Relaxed structures: amorphous Fe56Co20B16Ta8

A learned potential made each cell by melting and quenching, and DFT then relaxed it at 0 K.

A cell of the glass, with its volume free (16 B, 20 Co, 56 Fe and 8 Ta atoms), relaxed in r2SCAN:
100
Lattice="10.3705 0 0 0 10.3705 0 0 0 10.3705" pbc="T T T"
B 7.784 9.848 0.04
Co 3.534 8.365 0.146
Co 8.506 3.818 0.156
Fe 1.401 7.339 0.262
Ta 3.413 0.463 0.741
B 0.097 4.244 0.65
Fe 0.947 9.91 0.778
Fe 3.572 4.501 0.905
Fe 5.238 6.589 0.852
Fe 6.288 3.818 1.014
Co 9.959 2.071 1.077
Fe 9.697 6.404 1.182
Co 6.171 1.055 1.441
Fe 1.786 2.86 1.375
Co 5.858 9.051 1.37
Fe 8.783 0.16 1.637
B 7.895 2.306 1.621
Co 7.325 5.902 1.735
Co 8.016 8.375 1.866
Fe 4.304 2.569 2.134
B 4.177 8.396 2.142
B 1.157 7.091 2.247
Fe 1.153 5.066 2.319
Fe 3.181 6.546 2.28
Co 2.257 8.907 2.433
Ta 8.936 4.186 2.605
Fe 10.245 8.596 2.62
Fe 0.659 0.731 2.818
Fe 5.085 4.925 2.825
B 2.911 3.989 2.968
Fe 4.529 10.342 3.079
Co 8.829 1.692 3.405
Ta 5.963 7.556 3.526
Co 6.952 10.157 3.454
Fe 2.752 1.621 3.593
Ta 6.478 2.516 3.558
Fe 8.605 6.866 3.562
Fe 0.714 3.054 3.779
Co 9.158 9.895 4.211
Fe 1.35 7.083 4.253
Fe 6.89 4.968 4.45
Fe 3.494 8.273 4.416
Co 4.013 5.995 4.682
Fe 4.268 3.641 4.803
Fe 1.952 4.854 4.808
Co 9.902 5.314 4.754
B 3.55 0.093 5.011
Ta 1.389 9.856 4.954
Fe 8.695 3.281 5.096
Fe 5.418 9.561 5.175
Fe 9.812 7.948 5.304
Fe 10.254 1.478 5.379
Fe 4.983 1.481 5.454
Fe 7.578 0.947 5.734
Fe 7.625 8.954 5.787
Fe 2.402 2.413 5.884
Fe 7.727 6.632 5.861
B 2.582 6.863 6.028
Fe 6.564 3.167 6.247
Fe 5.402 7.355 6.185
Fe 0.406 3.647 6.575
Fe 5.291 5.042 6.672
Fe 0.594 6.056 6.792
Co 1.117 8.257 6.849
Co 3.477 8.651 6.785
Co 8.597 4.763 6.905
Co 9.765 10.049 6.886
Fe 2.899 4.911 7.034
Fe 3.365 0.528 7.113
Fe 5.613 9.639 7.452
Fe 4.286 2.871 7.573
B 6.927 7.991 7.562
Fe 1.027 1.305 7.694
Ta 8.797 2.274 7.73
Co 9.035 7.703 7.676
Co 6.179 1.463 7.893
B 1.975 3.274 7.864
Fe 6.905 5.987 8.056
Fe 2.627 6.996 8.326
Fe 7.88 9.944 8.268
Fe 6.737 3.734 8.712
B 0.509 7.47 8.678
Fe 4.961 7.483 8.732
Fe 1.651 9.473 8.803
B 3.851 9.526 8.803
B 4.251 0.932 8.862
Ta 9.416 5.524 9.111
Fe 4.613 4.956 9.164
Fe 0.399 2.987 9.349
Fe 9.795 0.506 9.491
Fe 2.855 2.634 9.584
Fe 1.702 5.025 9.608
Fe 5.766 10.127 9.746
Ta 7.351 7.657 9.915
Fe 7.604 1.589 10.01
Fe 5.144 2.353 10.011
B 1.321 1.274 10.115
B 7.065 5.334 10.091
Co 9.671 8.526 10.078
B 3.349 6.346 10.261

A cell of the glass, with its volume free (16 B, 20 Co, 56 Fe and 8 Ta atoms), relaxed in r2SCAN:
100
Lattice="10.3695 0 0 0 10.3695 0 0 0 10.3695" pbc="T T T"
Fe 1.986 6.092 0.035
Fe 7.376 3.198 0.085
Co 8.479 5.511 0.093
Fe 5.836 0.384 0.233
Ta 0.708 1.482 0.233
Fe 3.101 0.289 0.378
Fe 0.094 7.389 0.43
B 2.72 2.449 0.47
Fe 8.171 8.222 0.582
Ta 5.053 8.433 0.569
Fe 4.776 2.416 0.828
B 1.285 9.338 0.781
Co 3.399 4.342 0.852
Fe 0.08 4.356 0.943
Co 5.904 4.686 1.221
Fe 9.762 9.993 1.498
Co 9.133 2.339 1.586
Co 2.808 8.049 1.613
Co 6.809 1.726 1.941
Fe 6.875 6.757 2.024
Co 6.968 9.576 2.062
Fe 4.223 6.095 2.245
Co 9.364 6.227 2.19
Co 4.36 0.12 2.301
Fe 7.963 4.38 2.434
Fe 1.579 5.663 2.352
Co 1.82 10.249 2.53
Co 0.702 8.061 2.606
Ta 2.477 2.82 2.676
B 4.891 2.038 2.826
B 4.623 3.821 2.799
Fe 8.782 8.402 3.196
Fe 0.26 1.548 3.254
Fe 5.282 8.218 3.287
Fe 10.302 3.983 3.423
B 10.28 9.867 3.445
Fe 8.384 0.6 3.459
B 8.627 2.623 3.605
Fe 5.937 0.42 3.926
Fe 6.373 2.967 3.871
Fe 5.884 5.311 3.901
B 2.196 0.981 4.153
Ta 2.717 7.049 4.232
B 1.668 4.851 4.31
Fe 10.339 6.407 4.334
Fe 3.526 9.648 4.401
Fe 7.705 6.69 4.451
Fe 3.735 4.631 4.725
Fe 1.015 8.866 4.836
Fe 8.164 4.214 4.939
Ta 4.187 1.849 5.039
Fe 7.162 9.098 4.965
Fe 1.845 2.921 5.181
Co 9.832 2.251 5.356
Fe 9.558 10.326 5.417
Fe 5.128 7.246 5.476
Fe 7.448 1.476 5.761
Co 0.259 4.525 5.846
Fe 9.196 8.057 5.847
B 6.732 5.644 5.995
Co 1.638 0.626 6.054
Fe 6.079 3.661 6.31
B 3.353 6.261 6.287
Fe 8.86 5.87 6.514
Fe 5.481 9.81 6.538
Fe 0.901 6.814 6.628
Ta 2.937 8.666 6.738
Fe 6.916 7.472 7.019
B 2.977 1.802 7.085
Co 8.959 3.432 7.113
Fe 3.451 3.888 7.081
Co 5.05 1.803 7.334
B 1.529 4.762 7.335
Fe 0.416 9.16 7.326
Fe 8.068 9.862 7.347
Fe 5.108 5.629 7.4
Fe 1.087 2.736 7.48
Fe 9.794 1.102 7.765
Fe 7.357 2.255 8.135
Fe 7.538 4.927 8.242
Fe 2.638 6.191 8.159
Fe 4.725 7.821 8.258
Fe 1.965 0.401 8.399
B 6.297 0.492 8.379
Ta 8.943 7.525 8.54
Fe 10.336 5.336 8.667
B 0.941 7.347 8.731
Co 4.314 10.194 8.688
Co 3.44 2.31 9.035
Fe 6.638 8.984 9.014
Fe 5.458 3.901 9.09
B 3.585 4.635 9.066
B 5.51 1.841 9.304
Co 9.499 3.141 9.422
Fe 1.673 3.863 9.407
Co 10.335 9.481 9.53
Fe 6.56 6.584 9.642
Fe 2.527 8.474 9.569
Ta 8.271 0.586 10.009
Fe 4.301 6.256 10.066

A cell of the glass, with its volume free (16 B, 20 Co, 56 Fe and 8 Ta atoms), relaxed in r2SCAN:
100
Lattice="10.3615 0 0 0 10.3615 0 0 0 10.3615" pbc="T T T"
B 1.366 5.598 0.02
Fe 0.915 3.323 0.05
Fe 9.58 5.36 0.16
Co 3.291 2.717 0.26
Fe 5.432 1.627 0.615
Co 9.027 2.988 0.556
Fe 3.178 6.646 0.779
Fe 7.456 0.011 0.915
Fe 5.278 8.804 0.894
Co 9.93 0.976 1.05
Co 9.646 8.969 1.168
Fe 3.337 0.25 1.314
Fe 8.302 7.133 1.423
Fe 1.746 8.589 1.439
Co 2.254 4.511 1.725
Fe 0.657 6.541 1.736
Fe 5.771 6.462 1.725
Co 1.562 1.953 1.856
Fe 5.641 3.652 2.034
Fe 7.788 4.725 1.968
Fe 10.306 3.978 2.315
Ta 7.706 2.065 2.489
Fe 3.764 2.398 2.563
Fe 5.366 0.463 2.783
B 9.385 5.804 2.802
B 2.462 6.733 2.777
Fe 3.904 8.326 2.806
Ta 6.869 8.774 3.018
Fe 0.921 10.058 3.019
Co 8.933 0.04 3.138
Fe 3.963 5.198 3.055
Fe 9.692 7.93 3.357
B 6.275 5.003 3.503
B 2.237 1.187 3.608
B 1.56 8.036 3.565
Fe 0.112 2.083 3.689
Fe 7.636 6.505 3.702
Fe 2.289 3.361 4.114
Fe 5.255 6.783 4.247
Ta 0.886 5.713 4.293
Ta 5.717 2.943 4.519
Ta 8.646 4.197 4.502
Fe 3.947 1.1 4.666
Co 6.698 0.389 4.756
Co 2.973 7.188 4.838
B 10.289 0.229 4.869
Fe 2.199 9.794 5.013
Fe 8.679 1.683 5.072
Fe 8.659 9.355 5.229
Ta 4.716 9.171 5.284
Co 3.906 4.818 5.431
Co 0.438 8.406 5.416
Fe 6.831 7.956 5.605
Co 6.525 5.256 5.683
Fe 8.919 6.74 5.734
Co 1.42 1.521 5.765
Fe 1.645 4.16 6.275
B 10.052 5.072 6.321
Fe 3.582 2.629 6.362
B 7.604 0.976 6.575
B 2.781 6.081 6.62
B 5.313 3.743 6.679
Fe 5.519 1.075 6.823
Fe 7.277 2.99 6.756
Fe 9.916 3.001 6.801
B 8.292 4.832 6.76
Co 4.787 6.635 6.757
Co 0.899 6.697 6.94
Fe 9.621 0.405 6.962
Co 2.827 8.248 6.957
Fe 7.245 9.582 7.409
Fe 3.172 0.374 7.465
Co 9.263 8.302 7.6
B 1.119 1.076 7.734
Fe 7.078 6.985 7.69
Fe 5.067 8.699 7.73
Fe 3.774 4.589 7.951
Fe 1.059 9.334 7.951
Fe 6.312 4.741 8.184
Fe 9.194 6.019 8.201
Co 2.227 2.651 8.332
Fe 0.829 4.759 8.459
Fe 4.973 2.558 8.621
Co 8.575 3.803 8.668
Fe 2.714 6.493 8.743
Ta 7.511 1.337 8.967
Fe 10.098 1.898 8.982
Co 5.351 10.358 9.292
Fe 5.108 6.868 9.36
Fe 9.411 9.805 9.401
B 3.632 1.077 9.518
Fe 0.65 7.485 9.629
Ta 3.17 8.912 9.6
B 8.933 7.52 9.749
Fe 7.191 8.625 9.652
B 2.601 4.52 9.779
Fe 1.552 0.642 9.95
Fe 7.249 6.006 10.013
Fe 6.873 3.582 10.324
Fe 4.649 4.696 10.334

A cell of the glass, with its volume free (16 B, 20 Co, 56 Fe and 8 Ta atoms), relaxed in r2SCAN:
100
Lattice="10.3619 0 0 0 10.3619 0 0 0 10.3619" pbc="T T T"
Co 9.452 5.226 0.147
Fe 1.289 6.676 0.205
Fe 9.746 2.456 0.343
Ta 9.055 10.26 0.361
Co 6.064 7.609 0.519
Fe 3.75 6.99 0.636
Fe 2.378 9.078 0.557
Co 1.102 0.618 0.67
Co 4.877 4.513 0.673
B 3.211 3.365 0.781
Fe 1.089 4.288 0.858
Fe 3.464 1.064 1.035
B 7.799 8.479 1.041
Fe 5.468 2.249 1.228
Fe 7.39 3.878 1.195
Co 9.835 7.811 1.42
Fe 6.34 10.218 1.61
Fe 7.976 6.312 1.651
B 0.513 9.39 1.88
Fe 7.992 1.684 2.141
Fe 2.861 5.157 2.154
Fe 4.311 8.824 2.237
Fe 1.729 2.444 2.305
Co 1.902 7.672 2.313
Fe 0.181 5.881 2.406
Fe 9.603 3.596 2.488
B 5.685 4.167 2.501
Fe 5.516 6.246 2.457
Fe 10.222 0.918 2.78
Fe 3.921 3.088 2.773
Co 8.686 9.474 2.828
Fe 2.166 10.239 2.841
Fe 6.819 8.159 2.872
B 3.626 6.846 3.057
B 1.144 4.231 3.196
Fe 4.389 0.681 3.493
Co 6.168 2.476 3.528
Fe 7.468 4.677 3.565
Fe 8.866 6.772 3.823
Co 0.309 8.593 3.888
B 2.677 1.73 4.146
Fe 7.1 0.283 4.159
Co 8.53 2.537 4.41
B 6.659 6.74 4.36
Fe 3.122 8.424 4.367
Ta 1.713 6.177 4.474
Fe 2.577 3.788 4.64
Ta 4.824 5.121 4.623
Fe 5.462 8.885 4.636
Fe 9.958 4.626 4.682
Fe 0.664 2.39 4.758
B 4.346 2.623 4.799
Fe 9.503 0.391 5.079
Fe 1.638 10.34 5.136
Fe 8.003 8.551 5.27
Co 6.519 3.328 5.662
Fe 5.381 1.104 5.756
B 10.307 9.022 5.837
Fe 7.628 5.503 5.872
Fe 9.696 7.005 6.018
Co 5.598 7.125 6.133
Fe 1.652 7.917 6.17
Fe 2.972 1.601 6.316
Fe 7.795 1.239 6.388
Co 9.116 3.279 6.664
Fe 1.619 4.213 6.699
B 10.062 5.046 6.686
Fe 3.383 6.284 6.745
Fe 4.178 3.598 6.835
Ta 3.815 9.263 6.781
Co 6.442 9.481 6.892
Fe 0.709 1.782 7.331
Fe 1.234 9.784 7.442
Fe 7.403 7.372 7.66
Ta 9.084 9.509 7.744
Co 5.816 5.086 7.828
Fe 6.477 2.662 7.862
Co 8.715 5.557 8.043
Fe 5.149 0.76 8.058
B 2.508 2.863 8.069
Ta 0.61 6.677 8.146
B 7.244 0.573 8.26
Co 8.982 1.682 8.483
Fe 5.077 7.47 8.453
Fe 0.318 4.02 8.69
Co 2.728 8.004 8.74
Fe 2.607 0.616 8.83
B 0.325 0.624 9.12
Fe 8.138 3.703 9.157
Ta 2.976 5.014 9.161
Fe 4.314 2.592 9.317
Fe 6.985 9.262 9.406
Co 0.524 8.915 9.579
B 5.055 5.962 9.739
Fe 8.79 7.531 9.715
B 6.146 3.594 9.784
Co 1.826 2.516 9.937
Fe 7.033 5.703 9.871
Ta 4.583 9.564 9.933
Fe 7.048 1.583 10.076
